Relaxed structures: Pm-3m MgAu(111) on P63/mmc BN(0001)

4 cells of MgAu(111) on 13 of BN(0001), with [1-10] along [7-5-20]; the film is strained by −1.9% and −1.9% in the plane and +1.6% along its normal. The learned potential PET-MAD placed the film on the substrate, for up to three pairs of terminations. DFT then relaxed up to 6 Å on each side of the interface, with the rest of the substrate held and the rest of the film rigid, and the same atoms of each slab alone.

The strained slab of Pm-3m MgAu(111) alone (28 Au and 28 Mg atoms), relaxed in r2SCAN+rVV10:
56
Lattice="-2.5023 8.6682 0 -6.2557 -6.5011 0 0 0 25.6" pbc="T T F"
Au -4.568 -4.527 6.797
Au -1.44 -1.277 6.797
Au -5.819 -0.193 6.797
Au -2.691 3.057 6.797
Mg -6.445 -2.724 7.307
Mg -3.317 0.526 7.306
Mg -7.696 1.61 7.307
Mg -4.569 4.86 7.306
Au -3.947 -2.02 8.332
Au -0.82 1.231 8.331
Au -5.198 2.314 8.331
Au -2.071 5.565 8.331
Mg -4.568 -4.527 9.425
Mg -1.44 -1.276 9.425
Mg -5.819 -0.193 9.425
Mg -2.691 3.058 9.426
Au -6.439 -2.699 10.274
Au -3.311 0.551 10.273
Au -7.69 1.635 10.274
Au -4.563 4.886 10.274
Mg -3.94 -1.99 11.224
Mg -0.813 1.26 11.224
Mg -5.191 2.344 11.224
Mg -2.064 5.594 11.224
Au -4.572 -4.544 12.212
Au -1.444 -1.294 12.212
Au -5.823 -0.21 12.212
Au -2.696 3.041 12.212
Mg -6.449 -2.738 13.166
Mg -3.321 0.512 13.166
Mg -7.7 1.596 13.166
Mg -4.572 4.847 13.166
Au -3.947 -2.017 14.124
Au -0.819 1.234 14.124
Au -5.198 2.317 14.124
Au -2.071 5.568 14.124
Mg -4.572 -4.545 15.072
Mg -1.444 -1.295 15.072
Mg -5.823 -0.211 15.072
Mg -2.695 3.039 15.072
Au -6.45 -2.74 15.989
Au -3.322 0.511 15.989
Au -7.701 1.595 15.989
Au -4.574 4.845 15.989
Mg -3.948 -2.017 17.009
Mg -0.82 1.233 17.009
Mg -5.199 2.317 17.009
Mg -2.071 5.567 17.009
Au -4.571 -4.545 17.924
Au -1.444 -1.295 17.924
Au -5.822 -0.211 17.924
Au -2.695 3.04 17.924
Mg -6.451 -2.74 18.833
Mg -3.323 0.511 18.833
Mg -7.702 1.595 18.833
Mg -4.574 4.845 18.833

The interface (28 Au, 78 B, 28 Mg and 78 N atoms), relaxed in r2SCAN+rVV10:
212
Lattice="-2.5023 8.6682 0 -6.2557 -6.5011 0 0 0 44.8" pbc="T T F"
B -6.239 -5.056 6.665
N -6.239 -3.612 6.664
N -3.737 -3.611 6.664
B -4.988 -2.889 6.665
N -7.49 -1.444 6.664
N -4.988 -1.444 6.664
N -2.486 -1.444 6.664
B -6.239 -0.722 6.665
B -3.737 -0.722 6.665
B -1.234 -0.722 6.665
N -6.239 0.723 6.664
N -3.737 0.723 6.664
N -1.235 0.723 6.664
B -7.49 1.445 6.665
B -4.988 1.445 6.665
B -2.486 1.445 6.665
N -7.49 2.89 6.664
N -4.988 2.89 6.664
N -2.486 2.89 6.664
B -6.239 3.612 6.665
B -3.737 3.612 6.665
B -1.235 3.612 6.665
N -3.737 5.057 6.664
B -4.988 5.779 6.665
B -2.486 5.779 6.665
N -2.486 7.224 6.664
N -6.266 -5.066 9.988
B -6.265 -3.621 9.988
B -3.763 -3.621 9.988
N -5.014 -2.898 9.988
B -7.516 -1.454 9.988
B -5.014 -1.454 9.988
B -2.512 -1.454 9.988
N -6.266 -0.732 9.988
N -3.763 -0.732 9.988
N -1.261 -0.732 9.988
B -6.265 0.713 9.988
B -3.763 0.713 9.988
B -1.261 0.713 9.988
N -7.517 1.436 9.988
N -5.014 1.436 9.988
N -2.512 1.436 9.988
B -7.516 2.88 9.988
B -5.014 2.88 9.988
B -2.512 2.88 9.988
N -6.266 3.603 9.988
N -3.763 3.603 9.988
N -1.261 3.603 9.988
B -3.763 5.047 9.988
N -5.014 5.77 9.988
N -2.512 5.77 9.988
B -2.512 7.214 9.988
B -6.256 -5.056 13.357
N -6.256 -3.612 13.357
N -3.753 -3.612 13.357
B -5.005 -2.889 13.357
N -7.507 -1.445 13.357
N -5.005 -1.445 13.357
N -2.502 -1.445 13.357
B -6.256 -0.722 13.357
B -3.753 -0.722 13.357
B -1.251 -0.722 13.357
N -6.256 0.722 13.357
N -3.753 0.722 13.357
N -1.251 0.722 13.357
B -7.507 1.445 13.357
B -5.005 1.445 13.357
B -2.502 1.445 13.357
N -7.507 2.889 13.357
N -5.005 2.889 13.357
N -2.502 2.889 13.357
B -6.256 3.612 13.357
B -3.753 3.612 13.357
B -1.251 3.612 13.357
N -3.753 5.056 13.357
B -5.005 5.779 13.357
B -2.502 5.779 13.357
N -2.502 7.223 13.357
N -6.256 -5.056 16.592
B -6.256 -3.612 16.592
B -3.753 -3.612 16.592
N -5.005 -2.889 16.592
B -7.507 -1.445 16.592
B -5.005 -1.445 16.592
B -2.502 -1.445 16.592
N -6.256 -0.722 16.592
N -3.753 -0.722 16.592
N -1.251 -0.722 16.592
B -6.256 0.722 16.592
B -3.753 0.722 16.592
B -1.251 0.722 16.592
N -7.507 1.445 16.592
N -5.005 1.445 16.592
N -2.502 1.445 16.592
B -7.507 2.889 16.592
B -5.005 2.889 16.592
B -2.502 2.889 16.592
N -6.256 3.612 16.592
N -3.753 3.612 16.592
N -1.251 3.612 16.592
B -3.753 5.056 16.592
N -5.005 5.779 16.592
N -2.502 5.779 16.592
B -2.502 7.223 16.592
B -6.233 -5.061 19.865
N -6.233 -3.616 19.865
N -3.73 -3.616 19.865
B -4.982 -2.894 19.867
N -7.484 -1.449 19.865
N -4.981 -1.449 19.865
N -2.479 -1.449 19.865
B -6.233 -0.727 19.865
B -3.73 -0.727 19.864
B -1.228 -0.726 19.865
N -6.232 0.718 19.863
N -3.73 0.718 19.865
N -1.228 0.718 19.863
B -7.483 1.44 19.864
B -4.981 1.44 19.865
B -2.479 1.44 19.865
N -7.484 2.885 19.865
N -4.981 2.885 19.865
N -2.479 2.885 19.864
B -6.233 3.608 19.864
B -3.73 3.608 19.865
B -1.228 3.607 19.864
N -3.73 5.052 19.863
B -4.981 5.775 19.865
B -2.479 5.774 19.864
N -2.479 7.219 19.864
N -6.218 -5.075 23.131
B -6.213 -3.632 23.133
B -3.718 -3.625 23.136
N -4.968 -2.908 23.093
B -4.972 -1.467 23.138
N -6.219 -0.741 23.137
N -1.215 -0.742 23.114
B -6.219 0.704 23.137
B -3.716 0.709 23.133
B -1.215 0.704 23.134
N -7.471 1.426 23.118
N -4.968 1.425 23.111
N -2.465 1.427 23.115
B -7.472 2.87 23.149
B -4.965 2.868 23.129
B -2.469 2.87 23.132
N -3.718 3.593 23.113
B -3.717 5.038 23.135
N -4.968 5.761 23.132
N -2.465 5.761 23.12
B -2.466 7.205 23.102
B -7.47 -1.461 23.151
B -2.464 -1.465 23.15
N -3.719 -0.74 23.183
N -6.217 3.594 23.176
N -1.214 3.591 23.175
Mg -4.282 -0.408 26.28
Mg -1.163 2.859 26.285
Mg -5.556 3.935 26.283
Mg -2.416 7.187 26.313
Au -4.927 -2.954 27.133
Au -1.798 0.3 27.145
Au -6.169 1.375 27.128
Au -3.054 4.626 27.134
Mg -3.669 2.127 28.047
Mg -5.542 -5.459 28.053
Mg -2.417 -2.208 28.052
Mg -6.797 -1.123 28.051
Au -4.285 -0.369 29.109
Au -1.157 2.881 29.11
Au -5.537 3.967 29.111
Au -2.409 7.217 29.122
Mg -4.912 -2.9 29.995
Mg -1.785 0.352 29.999
Mg -6.162 1.434 29.994
Mg -3.035 4.684 29.995
Au -5.539 -5.438 30.892
Au -2.412 -2.188 30.89
Au -6.791 -1.104 30.89
Au -3.664 2.146 30.887
Mg -4.278 -0.341 31.919
Mg -1.151 2.91 31.919
Mg -5.529 3.994 31.919
Mg -2.402 7.244 31.919
Au -4.904 -2.869 32.873
Au -1.776 0.382 32.873
Au -6.155 1.465 32.873
Au -3.027 4.716 32.873
Mg -5.53 -5.397 33.838
Mg -2.402 -2.147 33.838
Mg -6.781 -1.063 33.838
Mg -3.653 2.187 33.838
Au -4.28 -0.341 34.774
Au -1.152 2.909 34.774
Au -5.531 3.993 34.774
Au -2.403 7.244 34.774
Mg -4.906 -2.87 35.667
Mg -1.778 0.381 35.667
Mg -6.157 1.464 35.667
Mg -3.029 4.715 35.667
Au -5.531 -5.398 36.742
Au -2.403 -2.148 36.742
Au -6.782 -1.064 36.742
Au -3.654 2.186 36.742
Mg -4.279 -0.343 37.683
Mg -1.151 2.908 37.683
Mg -5.53 3.991 37.683
Mg -2.402 7.242 37.683
Au -4.904 -2.873 38.318
Au -1.776 0.378 38.318
Au -6.155 1.462 38.318
Au -3.027 4.712 38.318

The strained slab of Pm-3m MgAu(111) alone (28 Au and 28 Mg atoms), relaxed in r2SCAN+rVV10:
56
Lattice="-2.5023 8.6682 0 -6.2557 -6.5011 0 0 0 25.6" pbc="T T F"
Mg -4.299 -0.431 6.768
Mg -1.171 2.82 6.768
Mg -5.55 3.903 6.768
Mg -2.422 7.153 6.768
Au -4.932 -2.992 7.68
Au -1.805 0.258 7.678
Au -6.184 1.342 7.679
Au -3.056 4.592 7.679
Mg -5.552 -5.495 8.578
Mg -2.424 -2.244 8.578
Mg -6.803 -1.161 8.578
Mg -3.675 2.089 8.578
Au -4.293 -0.41 9.621
Au -1.165 2.841 9.62
Au -5.544 3.924 9.62
Au -2.417 7.174 9.621
Mg -4.92 -2.946 10.52
Mg -1.792 0.305 10.519
Mg -6.171 1.389 10.519
Mg -3.044 4.639 10.52
Au -5.549 -5.487 11.425
Au -2.421 -2.236 11.425
Au -6.8 -1.153 11.424
Au -3.672 2.098 11.425
Mg -4.289 -0.394 12.436
Mg -1.161 2.856 12.436
Mg -5.54 3.94 12.436
Mg -2.412 7.191 12.436
Au -4.914 -2.922 13.39
Au -1.787 0.328 13.39
Au -6.165 1.412 13.39
Au -3.038 4.662 13.39
Mg -5.54 -5.451 14.355
Mg -2.413 -2.2 14.355
Mg -6.792 -1.117 14.355
Mg -3.664 2.134 14.355
Au -4.29 -0.395 15.291
Au -1.162 2.856 15.291
Au -5.541 3.939 15.291
Au -2.413 7.19 15.291
Mg -4.916 -2.923 16.184
Mg -1.788 0.327 16.184
Mg -6.167 1.411 16.184
Mg -3.039 4.661 16.184
Au -5.541 -5.452 17.259
Au -2.413 -2.201 17.259
Au -6.792 -1.118 17.259
Au -3.664 2.133 17.259
Mg -4.29 -0.397 18.201
Mg -1.162 2.854 18.201
Mg -5.541 3.938 18.201
Mg -2.413 7.188 18.201
Au -4.914 -2.926 18.835
Au -1.786 0.324 18.835
Au -6.165 1.408 18.835
Au -3.038 4.659 18.835
